Relaxed structures from a DFT study of a 5-layer stack of WS2 in AbA BcB CaC BcB CaC stacking; sites lettered from the bottom, anions in capitals

They can include metastable forms, forms that only their symmetry keeps from distorting, and reference structures, such as a clean host or a free molecule. Many lattices were held, and may come from another functional.

A free-standing sheet (10 S and 5 W atoms), relaxed in r2SCAN+rVV10:
15
Lattice="2.7482 -1.5867 0 2.7482 1.5867 0 0 0 43" pbc="T T F"
S 0 0 7.426
W 1.832 0 8.991
S 0 0 10.556
S 1.832 0 13.686
W 3.664 0 15.25
S 1.832 0 16.816
S 3.664 0 19.935
W 0 0 21.5
S 3.664 0 23.064
S 1.832 0 26.185
W 3.664 0 27.749
S 1.832 0 29.314
S 3.664 0 32.444
W 0 0 34.009
S 3.664 0 35.574

A free-standing sheet (10 S and 5 W atoms), relaxed in rev-vdW-DF2:
15
Lattice="2.7455 -1.5851 0 2.7455 1.5851 0 0 0 43" pbc="T T F"
S 0 0 7.503
W 1.83 0 9.081
S 0 0 10.661
S 1.83 0 13.712
W 3.661 0 15.291
S 1.83 0 16.871
S 3.661 0 19.921
W 0 0 21.5
S 3.661 0 23.079
S 1.83 0 26.129
W 3.661 0 27.709
S 1.83 0 29.288
S 3.661 0 32.34
W 0 0 33.919
S 3.661 0 35.497

A free-standing sheet (10 S and 5 W atoms), relaxed in optB86b-vdW:
15
Lattice="2.7439 -1.5842 0 2.7439 1.5842 0 0 0 43" pbc="T T F"
S 0 0 7.468
W 1.829 0 9.047
S 0 0 10.628
S 1.829 0 13.694
W 3.659 0 15.274
S 1.829 0 16.854
S 3.659 0 19.92
W 0 0 21.499
S 3.659 0 23.079
S 1.829 0 26.145
W 3.659 0 27.726
S 1.829 0 29.306
S 3.659 0 32.374
W 0 0 33.953
S 3.659 0 35.533

A free-standing sheet (10 S and 5 W atoms), relaxed in LDA:
15
Lattice="2.7114 -1.5654 0 2.7114 1.5654 0 0 0 43" pbc="T T F"
S 0 0 7.791
W 1.808 0 9.356
S 0 0 10.922
S 1.808 0 13.859
W 3.615 0 15.424
S 1.808 0 16.991
S 3.615 0 19.933
W 0 0 21.499
S 3.615 0 23.065
S 1.808 0 26.009
W 3.615 0 27.575
S 1.808 0 29.141
S 3.615 0 32.08
W 0 0 33.646
S 3.615 0 35.211
